Relaxed structures from a DFT study of C2H2 adsorbed on Al/Ni-terminated NiAl(110) precovered with 3.2 I per nm²

They can include metastable forms and reference structures, such as a clean host or a free molecule. Learned potentials proposed many of the starting structures, and made any amorphous part.

A slab (Al32C2H2I3Ni32), relaxed in rev-vdW-DF2 with the first 32 atoms held:
71
Lattice="9.9787 0 0 -3.3262 9.408 0 0 0 22.5" pbc="T T F"
Ni 0 0 6
Al 2.495 0 6
Ni 4.989 0 6
Al 7.484 0 6
Al -0.832 2.352 6
Ni 1.663 2.352 6
Al 4.158 2.352 6
Ni 6.652 2.352 6
Ni -1.663 4.704 6
Al 0.832 4.704 6
Ni 3.326 4.704 6
Al 5.821 4.704 6
Al -2.495 7.056 6
Ni 0 7.056 6
Al 2.495 7.056 6
Ni 4.989 7.056 6
Al 0.832 1.176 8.037
Ni 3.326 1.176 8.037
Al 5.821 1.176 8.037
Ni 8.316 1.176 8.037
Ni 0 3.528 8.037
Al 2.495 3.528 8.037
Ni 4.989 3.528 8.037
Al 7.484 3.528 8.037
Al -0.832 5.88 8.037
Ni 1.663 5.88 8.037
Al 4.158 5.88 8.037
Ni 6.653 5.88 8.037
Ni -1.663 8.232 8.037
Al 0.832 8.232 8.037
Ni 3.326 8.232 8.037
Al 5.821 8.232 8.037
Al 9.146 2.349 10.027
Al 0.823 4.71 10.047
Al -2.491 7.053 10.043
Al 2.497 7.058 10.027
Al 4.169 9.4 10.048
Ni 0.018 0.001 10.059
Al 2.514 0.028 10.089
Ni 5.008 0.011 10.055
Ni 6.649 2.33 10.055
Ni 1.666 2.374 10.059
Al 4.157 2.353 10.1
Ni 3.306 4.694 10.059
Al 5.801 4.677 10.089
Ni 8.3 4.699 10.068
Ni 4.994 7.038 10.058
Ni 0 7.072 10.068
Ni 8.351 1.176 11.996
Ni -0.027 3.517 11.991
Ni 1.665 5.91 11.991
Ni 6.656 5.904 12.03
Ni -1.684 8.221 12.03
Ni 3.338 8.199 11.996
Al 0.878 1.146 12.078
Al 5.89 1.128 12.073
Al 2.427 3.576 12.088
Al 7.431 3.557 12.074
Al -0.784 5.846 12.073
Al 4.202 5.847 12.077
Al 0.787 8.272 12.074
Al 5.784 8.258 12.068
Ni 3.296 1.132 12.244
Ni 5.02 3.571 12.245
C 4.736 1.942 13.524
C 3.589 2.754 13.53
I 9.054 2.417 14.273
I -2.308 6.924 14.295
I 2.4 7.123 14.273
H 5.157 1.643 14.498
H 3.176 3.045 14.509

A slab (Al32C2H2I3Ni32), relaxed in rev-vdW-DF2 with the first 32 atoms held:
71
Lattice="9.9787 0 0 -3.3262 9.408 0 0 0 22.5" pbc="T T F"
Ni 0 0 6
Al 2.495 0 6
Ni 4.989 0 6
Al 7.484 0 6
Al -0.832 2.352 6
Ni 1.663 2.352 6
Al 4.158 2.352 6
Ni 6.652 2.352 6
Ni -1.663 4.704 6
Al 0.832 4.704 6
Ni 3.326 4.704 6
Al 5.821 4.704 6
Al -2.495 7.056 6
Ni 0 7.056 6
Al 2.495 7.056 6
Ni 4.989 7.056 6
Al 0.832 1.176 8.037
Ni 3.326 1.176 8.037
Al 5.821 1.176 8.037
Ni 8.316 1.176 8.037
Ni 0 3.528 8.037
Al 2.495 3.528 8.037
Ni 4.989 3.528 8.037
Al 7.484 3.528 8.037
Al -0.832 5.88 8.037
Ni 1.663 5.88 8.037
Al 4.158 5.88 8.037
Ni 6.653 5.88 8.037
Ni -1.663 8.232 8.037
Al 0.832 8.232 8.037
Ni 3.326 8.232 8.037
Al 5.821 8.232 8.037
Ni 0.025 0.016 10.04
Ni 3.318 4.703 10.039
Al 5.795 4.728 10.037
Ni -0.009 7.045 10.033
Al 2.497 7.072 10.038
Al -0.809 9.393 10.034
Ni 5.011 0.019 10.087
Al 7.507 0.047 10.106
Ni 1.647 2.32 10.062
Al 9.139 2.348 10.105
Al 4.146 2.362 10.058
Ni 6.652 2.382 10.058
Al 0.801 4.665 10.069
Ni 8.284 4.684 10.055
Al 7.484 7.049 10.053
Ni 4.98 7.084 10.07
Ni 1.644 5.865 11.947
Al 0.834 1.161 12.042
Ni 3.321 1.182 12.001
Ni 4.975 3.545 12.003
Al 7.466 3.54 12.039
Ni 6.65 5.888 12.009
Ni -1.666 8.222 11.995
Ni 3.328 8.232 12.029
Al 5.766 1.225 12.111
Al 2.506 3.545 12.121
Al -0.829 5.896 12.12
Al 4.067 5.921 12.085
Al 0.877 8.162 12.065
Al 5.86 8.211 12.066
Ni 0.095 3.663 12.232
Ni 8.237 1.059 12.386
C -0.212 2.02 13.506
C 8.627 2.838 13.498
I -0.588 9.235 14.247
I 5.557 4.915 14.266
H 0.212 1.772 14.491
H 8.244 3.161 14.48
I 3.57 9.217 14.456

A slab (Al32C2H2I3Ni32), relaxed in rev-vdW-DF2 with the first 32 atoms held:
71
Lattice="9.9787 0 0 -3.3262 9.408 0 0 0 22.5" pbc="T T F"
Ni 0 0 6
Al 2.495 0 6
Ni 4.989 0 6
Al 7.484 0 6
Al -0.832 2.352 6
Ni 1.663 2.352 6
Al 4.158 2.352 6
Ni 6.652 2.352 6
Ni -1.663 4.704 6
Al 0.832 4.704 6
Ni 3.326 4.704 6
Al 5.821 4.704 6
Al -2.495 7.056 6
Ni 0 7.056 6
Al 2.495 7.056 6
Ni 4.989 7.056 6
Al 0.832 1.176 8.037
Ni 3.326 1.176 8.037
Al 5.821 1.176 8.037
Ni 8.316 1.176 8.037
Ni 0 3.528 8.037
Al 2.495 3.528 8.037
Ni 4.989 3.528 8.037
Al 7.484 3.528 8.037
Al -0.832 5.88 8.037
Ni 1.663 5.88 8.037
Al 4.158 5.88 8.037
Ni 6.653 5.88 8.037
Ni -1.663 8.232 8.037
Al 0.832 8.232 8.037
Ni 3.326 8.232 8.037
Al 5.821 8.232 8.037
Al 2.477 0.013 10.034
Al -0.832 2.352 10.036
Ni 3.355 4.718 10.043
Al 5.838 4.691 10.034
Ni 4.985 7.024 10.045
Ni 0.004 7.088 10.045
Ni 1.634 9.395 10.043
Ni 9.959 0 10.062
Ni 6.658 2.333 10.064
Ni 1.658 2.372 10.064
Al 4.158 2.352 10.057
Ni -1.643 4.705 10.063
Al 0.855 4.737 10.103
Al -2.495 7.056 10.057
Al 2.495 7.056 10.088
Al 4.134 9.375 10.103
Al 0.82 1.185 12.037
Ni 3.319 1.204 12.011
Ni 8.315 1.174 12.031
Ni 0 3.529 12.031
Ni 4.997 3.5 12.011
Al 7.496 3.52 12.037
Al 4.186 5.859 12.041
Ni 6.681 5.882 12.01
Ni -1.692 8.23 12.011
Al 0.803 8.253 12.04
Al 5.813 1.164 12.102
Al 2.503 3.54 12.103
Al -0.824 5.892 12.103
Al 5.813 8.22 12.102
Ni 1.614 5.813 12.247
Ni 3.375 8.299 12.246
C 3.065 6.651 13.508
C 1.923 7.461 13.508
I 2.366 0.091 14.265
I -0.833 2.354 14.286
I 5.948 4.616 14.265
H 3.475 6.362 14.487
H 1.513 7.751 14.487

A slab (Al32I3Ni32), relaxed in rev-vdW-DF2 with the first 32 atoms held:
67
Lattice="9.9787 0 0 -3.3262 9.408 0 0 0 22.5" pbc="T T F"
Ni 0 0 6
Al 2.495 0 6
Ni 4.989 0 6
Al 7.484 0 6
Al -0.832 2.352 6
Ni 1.663 2.352 6
Al 4.158 2.352 6
Ni 6.652 2.352 6
Ni -1.663 4.704 6
Al 0.832 4.704 6
Ni 3.326 4.704 6
Al 5.821 4.704 6
Al -2.495 7.056 6
Ni 0 7.056 6
Al 2.495 7.056 6
Ni 4.989 7.056 6
Al 0.832 1.176 8.037
Ni 3.326 1.176 8.037
Al 5.821 1.176 8.037
Ni 8.316 1.176 8.037
Ni 0 3.528 8.037
Al 2.495 3.528 8.037
Ni 4.989 3.528 8.037
Al 7.484 3.528 8.037
Al -0.832 5.88 8.037
Ni 1.663 5.88 8.037
Al 4.158 5.88 8.037
Ni 6.653 5.88 8.037
Ni -1.663 8.232 8.037
Al 0.832 8.232 8.037
Ni 3.326 8.232 8.037
Al 5.821 8.232 8.037
Al 2.493 0.002 10.045
Ni 6.66 2.344 10.048
Al 4.155 2.354 10.027
Al 9.145 2.351 10.05
Ni 3.313 4.711 10.05
Al 5.818 4.705 10.045
Al -2.493 7.055 10.049
Al 2.494 7.059 10.05
Ni 1.673 9.404 10.049
Ni 0.005 0.004 10.071
Al 7.479 0.004 10.07
Ni 1.652 2.362 10.05
Al 0.836 4.701 10.068
Ni 8.308 4.697 10.082
Ni 4.987 7.049 10.071
Ni 0.004 7.066 10.082
Ni 3.347 1.213 11.967
Ni 8.321 1.177 12.023
Ni 0.006 3.515 12.018
Ni 4.962 3.496 11.967
Ni 1.677 5.878 12.018
Ni 6.635 5.879 12.017
Ni -1.668 8.249 12.017
Ni 3.327 8.227 12.023
Al 0.903 1.16 12.099
Al 5.804 1.188 12.139
Al 7.4 3.545 12.097
Al -0.781 5.844 12.079
Al 4.197 5.818 12.099
Al 0.787 8.306 12.097
Al 5.779 8.262 12.079
Al 2.508 3.519 12.156
I 9.033 2.446 14.277
I -2.316 6.929 14.273
I 2.368 7.133 14.277
